Relaxed crystal structures

Cr3S4 (C2/m), relaxed in r2SCAN:
{"group": "C2/m", "cell": {"a": 12.68, "b": 3.473, "c": 5.972, "beta": 116.72}, "sites": [["Cr", "2a", 0, 0, 0], ["Cr", "4i", 0.259, 0, 0.2792], ["S", "4i", 0.1243, 0, 0.4558], ["S", "4i", 0.3629, 0, 0.0195]]}

CrS2 (Fd-3m), relaxed in r2SCAN:
{"group": "Fd-3m", "origin": 2, "cell": {"a": 9.568}, "sites": [["Cr", "16d", 0.5, 0.5, 0.5], ["S", "32e", 0.2534, 0.2534, 0.2534]]}
